Relaxed point defects in Cu2GaInS4 (I-4)

Each is one defect in a periodic cell, named by the atoms that it adds and removes. Nearby atoms may have rearranged, and its site needn't be the most stable one. Unless it was free, the lattice is the bulk crystal's, which may come from another functional.

Ga in place of one Cu atom (Cu11Ga7In6S24, charge +2), relaxed in r2SCAN:
48
Lattice="2.7082 -8.1245 -5.4199 2.7082 8.1245 -5.4199 8.1245 -2.7082 5.4199" pbc="T T T"
Cu 5.435 -2.712 -8.142
Ga 8.145 -0.071 -8.075
S 3.969 -3.946 -6.856
S 3.999 1.437 -6.853
S 6.824 -1.439 -6.829
In 5.482 -5.338 -5.495
Cu 8.095 -2.734 -5.42
In 5.404 0.007 -5.389
Cu 2.718 2.687 -5.423
In 10.761 0.067 -5.349
In 5.491 5.344 -5.343
S 4.011 -6.833 -4.019
S 6.838 -3.979 -3.973
S 12.233 -3.994 -4.017
S 9.37 -1.452 -4.012
S 3.968 -1.438 -3.984
S 6.852 1.444 -4.001
S 3.977 3.957 -3.998
Cu 2.687 -5.401 -2.726
Cu 8.132 -5.411 -2.713
Ga 5.41 -2.688 -2.707
Ga 10.789 -2.635 -2.672
Cu 2.72 0.008 -2.694
Cu 8.113 -0.004 -2.716
Ga 5.419 2.692 -2.723
Ga 10.757 2.687 -2.742
Cu 8.119 5.393 -2.698
S 6.675 -6.688 -1.451
S 4.139 -4.147 -1.454
S 9.574 -4.134 -1.452
S 9.548 -9.524 -1.411
S 1.297 -1.3 -1.4
S 6.685 -1.275 -1.424
S 9.57 1.247 -1.431
S 4.161 1.271 -1.419
S 6.668 4.136 -1.425
In 8.063 2.636 -0.073
Cu 5.408 -5.414 -0.013
Cu 10.829 -5.389 -0.004
In 8.125 -2.708 -0.024
Cu 5.432 -0.001 0.001
S 9.552 -6.641 1.429
S 6.682 -4.135 1.407
S 4.168 -1.261 1.442
S 9.572 -1.293 1.415
S 6.698 1.253 1.446
Ga 8.207 0.033 2.655
Ga 8.123 -2.707 5.42

Ga in place of one Cu atom (Cu11Ga7In6S24, charge +1, atomic moments summing to 0.7 μB), loosely relaxed in r2SCAN:
48
Lattice="2.7082 -8.1245 -5.4199 2.7082 8.1245 -5.4199 8.1245 -2.7082 5.4199" pbc="T T T"
Cu 5.442 -2.722 -8.12
Ga 8.143 -0.023 -8.102
Cu 5.405 2.705 -8.126
S 3.977 -3.965 -6.839
S 6.852 -1.427 -6.848
S 3.981 1.429 -6.84
In 5.464 -5.362 -5.45
Cu 8.116 -2.707 -5.417
In 5.427 0.006 -5.415
In 10.78 0.044 -5.394
Cu 2.708 2.694 -5.416
Cu 8.121 2.706 -5.396
In 5.491 5.336 -5.386
S 4.035 -6.826 -3.988
S 6.855 -3.962 -3.987
S 4.002 -1.446 -4.016
S 9.391 -1.437 -3.998
S 6.844 1.445 -3.988
S 3.985 3.969 -4.001
S 12.136 -4.052 -3.869
Cu 8.123 -5.412 -2.711
Ga 5.424 -2.692 -2.708
Cu 2.753 0.028 -2.749
Cu 8.123 0.004 -2.705
Ga 5.416 2.71 -2.714
Ga 10.824 2.657 -2.744
Ga 10.756 -2.682 -2.632
S 9.501 -9.433 -1.499
S 1.428 -1.396 -1.525
S 6.677 -6.675 -1.43
S 4.174 -4.162 -1.448
S 9.513 -4.14 -1.384
S 6.684 -1.27 -1.42
S 4.152 1.289 -1.429
S 9.569 1.272 -1.418
S 6.671 4.158 -1.437
In 8.075 2.691 -0.051
Cu 10.824 -5.408 0.001
In 8.087 -2.701 0.026
Cu 5.413 -0.001 -0.012
Ga 10.794 5.333 -0.049
S 9.565 -6.702 1.408
S 4.137 -1.257 1.41
S 9.545 -1.266 1.43
S 6.676 1.287 1.401
S 6.688 -4.156 1.454
Cu 5.402 -2.699 2.704
Ga 8.158 0.075 2.651

Ga in place of one In atom (Cu12Ga7In5S24, charge -2), relaxed in r2SCAN:
48
Lattice="2.7082 -8.1245 -5.4199 2.7082 8.1245 -5.4199 8.1245 -2.7082 5.4199" pbc="T T T"
Cu 5.418 -2.658 -8.105
Ga 8.12 -0.041 -8.065
Cu 5.43 2.671 -8.098
S 4.051 -4.028 -6.799
S 4.062 1.341 -6.763
S 6.738 -1.32 -6.721
In 5.445 -5.462 -5.365
Cu 2.81 -2.662 -5.432
In 10.872 -0.052 -5.383
Ga 5.407 0.044 -5.433
Cu 8.072 2.692 -5.379
In 5.396 5.424 -5.352
Cu 2.704 7.995 -5.351
Cu 8.047 -2.714 -5.343
S 4.103 -1.345 -4.067
S 6.712 1.394 -4.059
S 3.866 3.986 -4.069
S 3.996 -6.909 -3.965
S 12.202 -4.078 -4.005
S 9.445 -1.519 -3.996
S 6.86 -4.012 -3.923
Cu 8.112 0.02 -2.809
Ga 5.379 2.827 -2.751
Ga 10.928 -2.778 -2.718
Ga 5.443 -2.661 -2.709
Cu 2.771 0.008 -2.707
Ga 10.903 2.623 -2.722
Cu 8.13 -5.442 -2.594
S 6.33 4.608 -1.786
S 9.776 1.063 -1.62
S 1.314 -1.297 -1.455
S 9.59 -9.645 -1.353
S 4.151 -4.09 -1.419
S 9.58 -4.116 -1.378
S 6.727 -1.246 -1.426
S 4.194 1.327 -1.433
S 6.668 -6.737 -1.338
In 7.818 2.595 -0.405
In 8.124 -2.701 0.03
Cu 10.817 -0.091 0.01
Cu 5.525 0.102 0.005
S 4.137 -1.153 1.342
S 9.67 -6.693 1.361
S 6.718 -4.189 1.437
S 9.539 -1.284 1.471
S 6.677 1.192 1.653
Cu 5.465 -2.646 2.642
Ga 8.111 -0.026 2.808

In in place of one S atom (Cu12Ga6In7S23, charge +1), loosely relaxed in r2SCAN:
48
Lattice="2.7082 -8.1245 -5.4199 2.7082 8.1245 -5.4199 8.1245 -2.7082 5.4199" pbc="T T T"
Cu 5.551 -2.646 -8.161
Ga 8.065 -0.171 -7.913
Cu 5.097 3.031 -7.81
S 3.954 -3.827 -7.035
S 4.046 1.349 -6.806
S 6.908 -1.65 -6.617
In 5.237 -5.328 -5.555
Cu 2.74 -2.699 -5.465
In 10.81 0 -5.394
Cu 2.787 2.727 -5.442
Cu 8.154 2.672 -5.423
Cu 8.227 -2.916 -5.268
In 5.504 -0.086 -5.33
S 6.794 -4.089 -3.968
S 12.349 -3.93 -4.008
S 3.973 -1.466 -3.983
S 9.43 -1.472 -3.968
S 6.88 1.444 -3.977
S 4.048 3.988 -4.009
In 3.656 -6.926 -3.874
Cu 8.134 -5.449 -2.691
Ga 5.443 -2.731 -2.742
Ga 10.842 -2.721 -2.7
Cu 8.142 -0.009 -2.704
Cu 2.771 0.061 -2.734
Ga 5.449 2.71 -2.69
S 9.533 -9.437 -1.529
S 1.319 -1.247 -1.463
S 9.633 1.272 -1.463
S 6.705 -6.732 -1.406
S 4.164 -4.135 -1.398
S 9.556 -4.135 -1.449
S 6.664 -1.272 -1.443
S 4.14 1.341 -1.426
S 6.765 4.136 -1.432
Cu 10.497 5.217 -0.361
In 2.754 -2.658 0.041
In 8.136 -2.668 -0.035
Cu 5.394 0.019 -0.038
In 8.181 2.678 -0.035
S 9.558 -6.635 1.382
S 6.707 -4.123 1.383
S 4.147 -1.214 1.446
S 9.59 -1.245 1.378
S 6.692 1.303 1.353
Ga 8.163 0.084 2.603
Ga 8.122 -5.363 2.68
Cu 5.424 -2.692 2.652

In in place of one S atom (Cu12Ga6In7S23, charge +3), relaxed in r2SCAN:
48
Lattice="2.7082 -8.1245 -5.4199 2.7082 8.1245 -5.4199 8.1245 -2.7082 5.4199" pbc="T T T"
Cu 5.459 -2.757 -8.123
Ga 8.338 -0.225 -7.923
Cu 5.1 3.067 -7.823
S 3.952 -3.932 -6.866
S 4.049 1.351 -6.871
S 6.882 -1.526 -6.781
In 5.506 -5.291 -5.559
Cu 2.778 2.708 -5.476
In 10.816 0.021 -5.372
In 5.399 5.431 -5.384
Cu 8.16 -2.839 -5.328
In 5.481 -0.04 -5.326
S 12.309 -3.995 -3.983
S 9.403 -1.451 -3.991
S 3.972 -1.441 -3.995
S 6.891 1.447 -3.989
S 4.008 3.953 -4.003
S 6.82 -4.01 -3.936
In 3.487 -6.948 -3.834
Cu 8.166 -5.424 -2.715
Ga 5.398 -2.673 -2.702
Ga 10.802 -2.736 -2.728
Cu 2.744 0.048 -2.738
Cu 8.141 0.001 -2.711
Ga 5.458 2.71 -2.723
S 9.538 -9.455 -1.482
S 1.307 -1.247 -1.454
S 9.616 1.268 -1.472
S 6.71 -6.681 -1.429
S 4.156 -4.12 -1.395
S 9.56 -4.129 -1.438
S 6.686 -1.26 -1.444
S 4.166 1.281 -1.442
S 6.723 4.141 -1.433
Cu 10.477 5.171 -0.325
In 8.148 2.653 -0.058
Cu 5.439 -5.436 -0.006
Cu 10.844 -5.368 -0.036
In 8.135 -2.667 -0.025
Cu 5.438 0.027 -0.026
S 9.554 -6.608 1.38
S 6.695 -4.12 1.384
S 4.205 -1.263 1.388
S 9.601 -1.247 1.378
S 6.715 1.288 1.399
Ga 8.183 0.042 2.629
Ga 8.101 -5.359 2.691
Cu 5.443 -2.713 2.688

In in place of one S atom (Cu12Ga6In7S23, charge -1), loosely relaxed in r2SCAN:
48
Lattice="2.7082 -8.1245 -5.4199 2.7082 8.1245 -5.4199 8.1245 -2.7082 5.4199" pbc="T T T"
Cu 5.498 -2.682 -8.08
Cu 5.001 3.001 -7.695
S 4.019 -3.953 -6.903
S 6.938 -1.54 -6.733
S 3.897 1.341 -6.644
Cu 8.196 -2.803 -5.356
Cu 2.783 -2.745 -5.423
In 5.507 -0.111 -5.386
In 5.372 -5.601 -5.337
In 10.919 -0.017 -5.341
Cu 2.67 2.759 -5.342
S 12.216 -4.081 -3.995
S 6.901 -4.017 -3.956
S 4.019 -1.485 -3.955
S 9.466 -1.47 -3.958
S 6.895 1.419 -4.012
S 4.023 3.98 -3.983
In 3.34 -6.852 -3.912
Cu 8.036 5.386 -2.796
Ga 5.338 -8 -2.693
Cu 8.145 -5.443 -2.664
Ga 5.471 -2.777 -2.728
Ga 10.853 -2.744 -2.672
Cu 2.759 0.008 -2.705
Cu 8.14 -0.036 -2.712
Ga 5.451 2.669 -2.726
Ga 10.777 2.782 -2.685
S 9.444 -9.522 -1.567
S 4.232 1.26 -1.479
S 4.159 -4.182 -1.402
S 9.596 -4.17 -1.395
S 6.71 -1.322 -1.424
S 1.268 -1.237 -1.41
S 9.567 1.276 -1.427
S 6.716 4.099 -1.434
S 6.8 -6.734 -1.336
Cu 10.397 5.153 -0.313
Cu 5.468 -5.467 -0.011
In 2.729 -2.693 0.024
In 8.164 -2.713 0
Cu 5.414 -0.051 -0.022
In 8.05 2.612 0.01
S 6.68 -4.126 1.4
S 4.11 -1.258 1.409
S 6.656 1.21 1.435
S 9.534 -6.571 1.489
S 9.552 -1.277 1.46
Ga 8.155 0.043 2.733

In in place of one S atom (Cu12Ga6In7S23, charge -3), loosely relaxed in r2SCAN:
48
Lattice="2.7082 -8.1245 -5.4199 2.7082 8.1245 -5.4199 8.1245 -2.7082 5.4199" pbc="T T T"
Cu 5.52 -2.732 -8.071
Cu 5.221 2.923 -7.71
S 4.019 -3.994 -6.887
S 6.975 -1.524 -6.73
S 3.857 1.356 -6.666
In 5.354 -5.727 -5.357
Cu 8.111 -2.883 -5.353
Cu 2.763 -2.802 -5.404
In 5.48 -0.113 -5.444
In 10.959 -0.106 -5.34
In 4.635 6.507 -4.657
S 6.881 1.411 -4.076
S 4.049 4.014 -4.079
S 12.134 -4.114 -4.01
S 4.047 -1.517 -4.012
S 9.443 -1.525 -3.993
S 6.836 -4.082 -3.938
In 3.506 -7.001 -3.775
Cu 8.115 -0.056 -2.784
Cu 2.79 0.014 -2.806
Ga 5.427 2.705 -2.832
Ga 5.662 -7.873 -2.686
Cu 8.171 -5.449 -2.674
Ga 5.371 -2.878 -2.656
Ga 10.828 -2.759 -2.655
Cu 8.141 5.312 -2.704
S 1.268 -1.327 -1.727
S 4.263 1.247 -1.556
S 9.558 -9.601 -1.484
S 6.724 -1.347 -1.483
S 9.529 1.264 -1.5
S 9.589 -4.177 -1.364
S 6.687 4.071 -1.447
S 6.904 -6.646 -1.188
S 4.039 -3.957 -1.246
Cu 10.658 5.12 -0.254
Cu 5.341 -5.385 -0.116
Cu 5.421 -0.086 -0.09
In 8.115 -2.717 0.012
Cu 10.762 0.105 0.03
In 8.026 2.585 -0.023
S 6.652 -4.178 1.354
S 9.539 -1.246 1.41
S 6.654 1.182 1.429
S 9.576 -6.716 1.469
S 4.321 -1.271 1.509
Ga 8.082 -5.435 2.595
Ga 8.152 0.015 2.741

In in place of one S atom (Cu12Ga6In7S23, charge +2, atomic moments summing to 0.7 μB), relaxed in r2SCAN:
48
Lattice="2.7082 -8.1245 -5.4199 2.7082 8.1245 -5.4199 8.1245 -2.7082 5.4199" pbc="T T T"
Cu 5.511 -2.681 -8.144
Ga 8.185 -0.196 -7.928
Cu 5.093 3.039 -7.821
S 3.958 -3.876 -6.963
S 4.054 1.34 -6.839
S 6.906 -1.608 -6.678
In 5.334 -5.335 -5.536
Cu 2.729 -2.685 -5.464
Cu 2.797 2.716 -5.466
In 10.813 0.01 -5.388
Cu 8.146 2.679 -5.422
Cu 8.202 -2.895 -5.286
In 5.497 -0.072 -5.325
S 6.79 -4.048 -3.955
S 12.332 -3.954 -3.998
S 3.967 -1.456 -3.991
S 9.419 -1.458 -3.977
S 6.88 1.448 -3.979
S 4.027 3.978 -4.006
In 3.599 -6.94 -3.848
Cu 8.136 -5.437 -2.708
Ga 5.411 -2.699 -2.713
Ga 10.82 -2.73 -2.713
Cu 8.141 -0.002 -2.705
Cu 2.76 0.06 -2.74
Ga 5.445 2.714 -2.699
S 9.542 -9.44 -1.508
S 1.313 -1.245 -1.462
S 9.63 1.269 -1.468
S 6.702 -6.71 -1.418
S 4.154 -4.133 -1.396
S 9.554 -4.136 -1.449
S 6.673 -1.264 -1.442
S 4.146 1.316 -1.427
S 6.752 4.139 -1.434
Cu 10.493 5.205 -0.341
In 2.726 -2.67 0.038
In 8.139 -2.666 -0.035
Cu 5.414 0.026 -0.031
In 8.173 2.666 -0.048
S 9.555 -6.623 1.38
S 6.702 -4.12 1.378
S 4.179 -1.237 1.424
S 9.599 -1.243 1.37
S 6.704 1.302 1.372
Ga 8.177 0.068 2.607
Ga 8.111 -5.359 2.681
Cu 5.443 -2.702 2.674

In in place of one S atom (Cu12Ga6In7S23, charge -2, atomic moments summing to 0.5 μB), loosely relaxed in r2SCAN:
48
Lattice="2.7082 -8.1245 -5.4199 2.7082 8.1245 -5.4199 8.1245 -2.7082 5.4199" pbc="T T T"
Cu 5.481 -2.684 -8.102
Cu 5.084 2.948 -7.769
S 4.005 -3.958 -6.909
S 6.919 -1.547 -6.742
S 3.879 1.36 -6.655
Cu 8.203 -2.78 -5.359
Cu 2.777 -2.748 -5.416
In 5.49 -0.094 -5.421
In 5.36 -5.584 -5.293
S 12.193 -4.085 -4.013
S 4.029 -1.481 -3.961
S 9.481 -1.459 -3.961
S 6.888 1.415 -4.026
S 4.03 3.99 -3.998
In 3.389 -6.864 -3.922
S 6.929 -3.991 -3.934
Cu 8.049 5.361 -2.765
Ga 5.335 -8.009 -2.733
Ga 5.465 -2.782 -2.714
Ga 10.857 -2.746 -2.672
Cu 2.754 0.005 -2.706
Cu 8.144 -0.028 -2.716
Ga 5.446 2.671 -2.741
Cu 8.125 -5.463 -2.641
S 9.462 -9.572 -1.549
S 4.222 1.275 -1.485
S 9.587 -4.169 -1.391
S 4.139 -4.131 -1.369
S 1.261 -1.257 -1.441
S 6.711 -1.31 -1.426
S 9.551 1.294 -1.425
S 6.706 4.087 -1.427
S 6.784 -6.759 -1.318
Cu 10.502 5.174 -0.253
Cu 5.452 -5.46 -0.028
In 8.155 -2.712 0.004
In 2.729 -2.639 0.027
Cu 5.391 -0.058 -0.037
In 8.028 2.6 0.042
In 8.253 -8.14 0.074
Cu 10.783 0.068 0.069
S 6.662 -4.129 1.385
S 4.143 -1.271 1.442
S 9.531 -6.565 1.499
S 9.543 -1.271 1.46
S 6.628 1.183 1.452
Ga 8.069 -5.345 2.715
Ga 8.134 0.019 2.756

In in place of one Cu atom (Cu11Ga6In7S24, charge +2), loosely relaxed in r2SCAN:
48
Lattice="2.7082 -8.1245 -5.4199 2.7082 8.1245 -5.4199 8.1245 -2.7082 5.4199" pbc="T T T"
Cu 5.412 -2.716 -8.138
Ga 8.182 -0.045 -8.081
In 5.416 2.704 -8.126
S 3.969 -3.977 -6.859
S 6.854 -1.45 -6.86
S 3.883 1.308 -6.734
In 5.503 -5.344 -5.52
Cu 2.734 -2.679 -5.456
In 10.76 -0.083 -5.496
Cu 8.124 -2.724 -5.427
Cu 8.165 2.666 -5.378
In 5.49 -0.076 -5.34
In 5.338 5.491 -5.316
S 4.089 -6.945 -4.125
S 6.86 -3.98 -3.984
S 12.263 -3.99 -4.007
S 3.973 -1.454 -3.986
S 9.378 -1.447 -3.99
S 6.859 1.44 -3.982
S 3.98 3.954 -3.98
Ga 10.77 -2.79 -2.775
Cu 8.137 -5.422 -2.718
Ga 5.479 -2.646 -2.747
Cu 2.72 0.018 -2.72
Cu 8.127 0.002 -2.702
Ga 5.436 2.711 -2.699
Ga 10.758 2.766 -2.655
Cu 8.123 5.412 -2.707
S 9.568 -9.559 -1.448
S 6.687 -6.678 -1.435
S 9.54 -4.144 -1.42
S 1.288 -1.268 -1.447
S 6.699 -1.262 -1.415
S 4.168 1.264 -1.443
S 9.561 1.272 -1.425
S 6.696 4.138 -1.425
S 4.234 -4.028 -1.3
In 8.132 -2.687 0.009
Cu 5.425 0.007 -0.003
Cu 10.796 0.026 0.036
In 8.108 2.694 -0.002
Cu 10.791 5.373 -0.049
S 9.442 -6.597 1.311
S 6.691 -4.13 1.417
S 4.165 -1.256 1.429
S 9.551 -1.266 1.438
S 6.69 1.265 1.421
Ga 8.118 0.011 2.696

In in place of one Cu atom (Cu11Ga6In7S24, charge +1, atomic moments summing to 0.7 μB), relaxed in r2SCAN:
48
Lattice="2.7082 -8.1245 -5.4199 2.7082 8.1245 -5.4199 8.1245 -2.7082 5.4199" pbc="T T T"
Cu 5.413 -2.718 -8.135
In 5.404 2.687 -8.12
S 6.858 -1.442 -6.868
S 3.978 -3.988 -6.847
S 3.772 1.239 -6.652
In 5.501 -5.38 -5.497
Cu 2.753 -2.657 -5.469
In 10.756 -0.026 -5.473
Cu 8.119 -2.719 -5.429
In 5.454 -0.075 -5.368
Cu 8.173 2.67 -5.375
In 5.386 5.491 -5.351
S 4.153 -7.032 -4.2
S 6.851 -3.973 -3.986
S 12.251 -3.986 -3.994
S 3.995 -1.475 -3.963
S 9.391 -1.448 -4.001
S 6.858 1.43 -4.012
S 3.997 3.976 -3.995
Ga 5.475 -8.181 -2.711
Cu 8.101 -5.441 -2.724
Ga 10.753 -2.791 -2.74
Ga 5.503 -2.639 -2.698
Cu 2.728 0.01 -2.717
Cu 8.158 0.023 -2.724
Ga 5.449 2.71 -2.727
Ga 10.768 2.774 -2.693
Cu 8.122 5.416 -2.678
S 6.646 -6.689 -1.453
S 1.286 -1.284 -1.455
S 4.191 1.271 -1.462
S 9.552 -9.544 -1.411
S 9.503 -4.174 -1.439
S 6.754 -1.225 -1.419
S 9.574 1.292 -1.433
S 6.692 4.132 -1.42
S 4.31 -3.969 -1.256
Cu 10.777 5.348 -0.059
In 8.133 -2.7 0.017
Cu 5.428 -0.002 -0.011
In 8.109 2.688 0.003
Cu 10.769 0.052 0.062
S 9.389 -6.514 1.253
S 6.667 -4.106 1.439
S 4.198 -1.278 1.438
S 6.684 1.261 1.427
S 9.537 -1.265 1.463
Ga 8.106 0.004 2.717

One Cu vacancy (Cu31Ga16In16S64, charge -1), relaxed in r2SCAN:
127
Lattice="10.8327 10.8327 0 -10.8327 10.8327 0 0 10.8327 10.8397" pbc="T T T"
Cu -0.016 5.405 0.016
In 2.705 8.114 0.005
Cu -10.802 10.845 0.023
In -2.7 18.961 0.007
In -2.672 2.739 0.054
In -8.16 13.502 0.059
S -4.151 6.708 1.43
S 1.284 6.69 1.433
S -6.685 9.558 1.423
S -1.281 9.571 1.416
S 4.135 9.576 1.415
S -4.136 12.109 1.427
S 1.282 12.11 1.427
S 6.697 12.103 1.422
S -6.699 14.992 1.414
S -1.283 14.986 1.419
S 4.136 14.987 1.42
S -4.137 17.52 1.423
S 1.279 17.525 1.426
S -1.286 20.407 1.426
S -1.273 4.167 1.451
S -9.569 12.1 1.472
Ga -2.691 5.419 2.677
Cu -0.004 8.123 2.712
Cu 5.416 8.13 2.698
Ga -8.141 10.838 2.681
Ga -2.708 10.833 2.707
Ga 2.712 10.836 2.712
Cu -5.425 13.547 2.708
Cu -0.002 13.544 2.71
Cu 5.424 13.543 2.709
Ga -8.125 16.239 2.738
Ga -2.71 16.252 2.711
Ga 2.709 16.254 2.708
Cu 0.001 18.969 2.714
Cu 5.414 18.961 2.723
Ga -2.702 21.686 2.74
S -1.438 6.845 4.001
S -3.967 9.407 3.998
S 1.443 9.409 3.994
S -6.854 12.258 3.99
S -1.434 12.261 3.997
S 3.984 12.264 4
S -9.371 14.813 3.958
S -3.974 14.825 3.996
S 1.442 14.826 3.994
S 6.867 14.83 3.988
S -6.836 17.695 3.993
S -1.434 17.679 3.997
S 3.978 17.677 4.001
S -3.986 20.23 3.991
S 1.45 20.239 4.002
S -1.438 23.108 3.954
Cu -2.698 8.122 5.424
In -5.42 10.834 5.411
In 0.005 10.829 5.426
Cu -2.703 13.539 5.423
Cu 2.713 13.54 5.423
Cu -8.128 13.562 5.401
In -10.793 16.209 5.361
In -5.424 16.25 5.419
In 0 16.246 5.426
In 5.427 16.238 5.412
Cu -8.119 18.953 5.422
Cu -2.704 18.96 5.42
Cu 2.712 18.954 5.425
In -5.404 21.659 5.422
In -0.031 21.697 5.361
Cu -2.687 24.348 5.4
S -3.989 12.274 6.844
S 1.425 12.282 6.847
S -9.415 17.687 6.83
S -3.99 17.693 6.843
S 1.428 17.691 6.848
S 6.842 17.697 6.841
S -1.418 20.242 6.835
S 3.99 20.231 6.848
S -3.992 23.12 6.842
S 1.422 23.106 6.822
S -1.42 25.656 6.83
S -1.429 9.403 6.855
S -6.84 14.809 6.85
S -1.428 14.814 6.855
S 3.988 14.82 6.851
S -6.846 20.237 6.851
Cu -2.705 10.842 8.143
Cu 2.705 10.838 8.141
Ga -5.406 13.548 8.135
Ga 5.408 13.538 8.136
Cu 2.703 16.245 8.142
Cu 8.13 16.249 8.119
Cu -8.127 16.252 8.122
Cu -2.71 16.252 8.139
Ga -10.826 18.951 8.124
Ga -5.416 18.961 8.129
Ga -0.003 18.97 8.122
Ga 5.417 18.959 8.13
Cu -2.706 21.67 8.12
Cu 2.702 21.674 8.118
Ga 0.004 24.378 8.106
Ga 0 13.543 8.152
S -1.27 12.122 9.432
S -4.136 14.962 9.425
S 1.279 14.963 9.434
S -6.683 17.532 9.411
S -1.256 17.537 9.409
S 4.153 17.533 9.413
S -9.567 20.383 9.416
S -4.139 20.388 9.412
S 1.278 20.388 9.412
S 6.688 20.386 9.416
S 4.149 22.948 9.406
S -6.691 22.959 9.427
S -1.26 22.951 9.405
S -4.139 25.804 9.408
S 1.273 25.803 9.41
S -1.268 28.364 9.411
Cu -5.407 16.248 10.838
In -2.708 18.944 10.836
In -8.119 18.963 10.838
Cu -5.414 21.663 10.837
Cu 0.007 21.665 10.834
Cu 5.422 21.668 10.834
In -2.706 24.367 10.831
In 2.712 24.373 10.833
Cu -5.411 27.076 10.834
Cu 0.005 27.08 10.836
